Relaxed structures: Pm-3m NiAl(110) on R3m GeTe(11-20)

9 cells of NiAl(110) on 4 of GeTe(11-20), with [2-21] along [1-10-1]; the film is strained by +2.4% and −2.5% in the plane and −0.1% along its normal. The learned potential PET-MAD placed the film on the substrate, for up to three pairs of terminations. DFT then relaxed up to 6 Å on each side of the interface, with the rest of the substrate held and the rest of the film rigid, and the same atoms of each slab alone.

The interface (54 Al, 44 Ge, 54 Ni and 44 Te atoms), relaxed in r2SCAN+rVV10:
196
Lattice="8.639 0 0 0.562 12.0039 0 0 0 48" pbc="T T F"
Te 4.105 2.761 7.327
Te 8.424 2.761 7.327
Te 4.386 8.762 7.327
Te 8.705 8.762 7.327
Ge 4.02 0.068 7.596
Ge 8.339 0.068 7.596
Ge 4.301 6.07 7.596
Ge 8.62 6.07 7.596
Ge 2.08 2.937 9.207
Ge 6.399 2.937 9.207
Ge 2.361 8.939 9.207
Ge 6.68 8.939 9.207
Te 2.084 5.783 9.4
Te 6.403 5.783 9.4
Te 2.365 11.785 9.4
Te 6.684 11.785 9.4
Te 4.142 2.795 11.594
Te 8.461 2.795 11.594
Te 4.423 8.796 11.594
Te 8.742 8.796 11.594
Ge 4.233 0.078 11.672
Ge 8.552 0.078 11.672
Ge 4.514 6.08 11.672
Ge 8.833 6.08 11.672
Ge 2.281 2.988 13.657
Ge 6.601 2.988 13.657
Te 2.133 5.795 13.657
Te 6.453 5.795 13.657
Ge 2.562 8.99 13.657
Ge 6.882 8.99 13.657
Te 2.414 11.797 13.657
Te 6.734 11.797 13.657
Te 4.152 2.794 15.745
Te 8.472 2.794 15.745
Ge 4.582 5.989 15.745
Ge 8.901 5.989 15.745
Te 4.433 8.796 15.745
Te 8.753 8.796 15.745
Ge 4.863 11.991 15.745
Ge 9.182 11.991 15.745
Ge 2.281 2.988 17.834
Ge 6.601 2.988 17.834
Te 2.133 5.795 17.834
Te 6.453 5.795 17.834
Ge 2.562 8.99 17.834
Ge 6.882 8.99 17.834
Te 2.414 11.797 17.834
Te 6.734 11.797 17.834
Te 4.152 2.794 19.922
Te 8.472 2.794 19.922
Ge 4.582 5.989 19.922
Ge 8.901 5.989 19.922
Te 4.433 8.796 19.922
Te 8.753 8.796 19.922
Ge 4.863 11.991 19.922
Ge 9.182 11.991 19.922
Ge 2.281 2.988 22.01
Ge 6.601 2.988 22.01
Te 2.133 5.795 22.01
Te 6.453 5.795 22.01
Ge 2.562 8.99 22.01
Ge 6.882 8.99 22.01
Te 2.414 11.797 22.01
Te 6.734 11.797 22.01
Te 4.191 2.797 24.115
Te 8.528 2.808 24.083
Ge 4.471 6.022 24.09
Te 4.389 8.815 24.111
Te 8.706 8.806 24.141
Ge 8.879 5.975 24.172
Ge 4.806 12.001 24.161
Ge 9.133 11.984 24.181
Ge 2.219 3.015 26.138
Ge 6.585 3.048 26.129
Te 6.501 5.822 26.127
Ge 6.693 9.053 26.137
Te 2.216 5.812 26.158
Ge 2.386 9.076 26.204
Te 2.45 11.846 26.206
Te 6.726 11.843 26.243
Te 8.608 2.82 28.185
Te 4.274 2.946 28.157
Te 8.653 9.033 28.171
Ge 8.432 0.035 28.273
Te 4.22 8.441 28.265
Ge 4.045 0.202 28.457
Ge 0.69 6.136 28.525
Ge 6.446 5.974 28.85
Ni 4.616 1.93 30.535
Al 7.018 2.615 30.515
Al 3.198 3.969 30.473
Al 4.322 6.621 30.497
Al 5.547 9.348 30.513
Al 6.6 11.958 30.487
Ni 8.416 0.557 30.603
Al 2.162 1.255 30.576
Ni 0.823 3.254 30.63
Ni 5.667 4.611 30.597
Ni 1.861 5.926 30.608
Al 0.701 7.978 30.631
Ni 3.132 8.697 30.616
Ni 7.953 9.94 30.572
Al 1.78 10.663 30.55
Ni 4.173 11.367 30.608
Al 8.125 5.251 30.708
Ni 6.876 7.348 30.716
Ni 6.524 1.274 32.529
Ni 2.728 2.626 32.513
Ni 3.806 5.273 32.502
Ni 4.966 7.973 32.516
Ni 1.22 9.329 32.547
Ni 6.044 10.667 32.535
Al 4.105 0.643 32.587
Al 0.304 1.937 32.593
Al 5.141 3.265 32.565
Ni 7.561 3.9 32.572
Al 1.377 4.61 32.604
Al 6.242 5.944 32.599
Ni 8.709 6.656 32.596
Al 2.533 7.308 32.572
Al 7.401 8.682 32.622
Al 3.631 9.989 32.586
Al 8.46 11.289 32.588
Ni 2.234 11.961 32.632
Ni 8.428 0.626 34.627
Al 2.222 1.308 34.593
Ni 4.641 1.967 34.608
Al 7.062 2.611 34.594
Ni 0.858 3.287 34.611
Al 3.287 3.962 34.579
Ni 5.717 4.61 34.588
Al 8.147 5.286 34.591
Ni 1.947 5.969 34.584
Al 4.385 6.627 34.572
Ni 6.816 7.3 34.586
Al 0.621 7.981 34.595
Ni 3.05 8.635 34.595
Al 5.477 9.305 34.582
Ni 7.903 9.983 34.624
Al 1.699 10.628 34.605
Ni 4.128 11.306 34.617
Al 6.554 11.972 34.585
Al 4.104 0.629 36.608
Ni 6.535 1.295 36.616
Al 0.327 1.963 36.608
Ni 2.758 2.629 36.616
Al 5.189 3.296 36.608
Ni 7.62 3.963 36.616
Al 1.412 4.63 36.608
Ni 3.843 5.297 36.616
Al 6.274 5.964 36.608
Ni 8.705 6.63 36.616
Al 2.497 7.298 36.608
Ni 4.928 7.964 36.616
Al 7.359 8.632 36.608
Ni 1.151 9.298 36.616
Al 3.582 9.965 36.608
Ni 6.013 10.632 36.616
Al 8.444 11.299 36.608
Ni 2.236 11.966 36.616
Ni 8.424 0.628 38.581
Al 2.216 1.296 38.634
Ni 4.647 1.962 38.581
Al 7.078 2.63 38.634
Ni 0.87 3.296 38.581
Al 3.301 3.964 38.634
Ni 5.731 4.63 38.581
Al 8.162 5.298 38.634
Ni 1.954 5.964 38.581
Al 4.385 6.631 38.634
Ni 6.816 7.297 38.581
Al 0.608 7.965 38.634
Ni 3.039 8.631 38.581
Al 5.47 9.299 38.634
Ni 7.901 9.965 38.581
Al 1.693 10.633 38.634
Ni 4.124 11.299 38.581
Al 6.555 11.966 38.634
Ni 6.535 1.297 40.55
Ni 2.758 2.631 40.55
Ni 7.62 3.964 40.55
Ni 3.843 5.298 40.55
Ni 8.705 6.632 40.55
Ni 4.928 7.966 40.55
Ni 1.151 9.299 40.55
Ni 6.013 10.633 40.55
Ni 2.235 11.967 40.55
Al 4.105 0.631 40.697
Al 0.328 1.965 40.697
Al 5.19 3.299 40.697
Al 1.412 4.633 40.697
Al 6.274 5.966 40.697
Al 2.497 7.3 40.697
Al 7.359 8.634 40.697
Al 3.582 9.968 40.697
Al 8.444 11.301 40.697

The strained slab of Pm-3m NiAl(110) alone (54 Al and 54 Ni atoms), relaxed in r2SCAN+rVV10:
108
Lattice="8.639 0 0 0.562 12.0039 0 0 0 24" pbc="T T F"
Al 2.2 1.31 6.846
Al 7.062 2.644 6.846
Al 3.285 3.978 6.846
Al 8.147 5.311 6.846
Al 4.37 6.645 6.846
Al 0.593 7.979 6.846
Al 5.455 9.313 6.846
Al 1.678 10.646 6.846
Al 6.539 11.98 6.846
Ni 8.408 0.643 7.056
Ni 4.631 1.977 7.056
Ni 0.854 3.311 7.056
Ni 5.716 4.644 7.056
Ni 1.939 5.978 7.056
Ni 6.801 7.312 7.056
Ni 3.024 8.646 7.056
Ni 7.886 9.98 7.056
Ni 4.109 11.313 7.056
Al 4.089 0.643 8.96
Ni 6.52 1.31 8.973
Al 0.312 1.977 8.96
Ni 2.743 2.644 8.973
Al 5.174 3.311 8.96
Ni 7.605 3.978 8.973
Al 1.397 4.644 8.96
Ni 3.828 5.311 8.973
Al 6.259 5.978 8.96
Ni 8.69 6.645 8.973
Al 2.482 7.312 8.96
Ni 4.912 7.979 8.973
Al 7.343 8.646 8.96
Ni 1.135 9.313 8.973
Al 3.566 9.979 8.96
Ni 5.997 10.646 8.973
Al 8.428 11.313 8.96
Ni 2.22 11.98 8.973
Ni 8.409 0.643 10.974
Al 2.2 1.31 10.987
Ni 4.632 1.977 10.974
Al 7.062 2.644 10.987
Ni 0.855 3.311 10.974
Al 3.285 3.978 10.987
Ni 5.716 4.644 10.974
Al 8.147 5.311 10.987
Ni 1.939 5.978 10.974
Al 4.37 6.645 10.987
Ni 6.801 7.312 10.974
Al 0.593 7.979 10.987
Ni 3.024 8.646 10.974
Al 5.455 9.312 10.987
Ni 7.886 9.979 10.974
Al 1.678 10.646 10.987
Ni 4.109 11.313 10.974
Al 6.54 11.98 10.987
Al 4.089 0.643 13
Ni 6.52 1.31 13.008
Al 0.312 1.977 13
Ni 2.743 2.643 13.008
Al 5.174 3.311 13
Ni 7.605 3.977 13.008
Al 1.397 4.644 13
Ni 3.828 5.311 13.008
Al 6.259 5.978 13
Ni 8.69 6.645 13.008
Al 2.482 7.312 13
Ni 4.912 7.978 13.008
Al 7.343 8.646 13
Ni 1.135 9.312 13.008
Al 3.566 9.98 13
Ni 5.997 10.646 13.008
Al 8.428 11.313 13
Ni 2.22 11.98 13.008
Ni 8.408 0.643 14.973
Al 2.2 1.31 15.026
Ni 4.631 1.976 14.973
Al 7.062 2.644 15.026
Ni 0.854 3.31 14.973
Al 3.285 3.978 15.026
Ni 5.716 4.644 14.973
Al 8.147 5.312 15.026
Ni 1.939 5.978 14.973
Al 4.37 6.646 15.026
Ni 6.801 7.312 14.973
Al 0.593 7.979 15.026
Ni 3.024 8.645 14.973
Al 5.455 9.313 15.026
Ni 7.886 9.979 14.973
Al 1.678 10.647 15.026
Ni 4.108 11.313 14.973
Al 6.54 11.981 15.026
Ni 6.52 1.311 16.942
Ni 2.743 2.645 16.942
Ni 7.605 3.978 16.942
Ni 3.828 5.312 16.942
Ni 8.689 6.646 16.942
Ni 4.912 7.98 16.942
Ni 1.135 9.314 16.942
Ni 5.997 10.647 16.942
Ni 2.22 11.981 16.942
Al 4.089 0.645 17.089
Al 0.312 1.979 17.089
Al 5.174 3.313 17.089
Al 1.397 4.647 17.089
Al 6.259 5.981 17.089
Al 2.482 7.314 17.089
Al 7.344 8.648 17.089
Al 3.567 9.982 17.089
Al 8.428 11.316 17.089
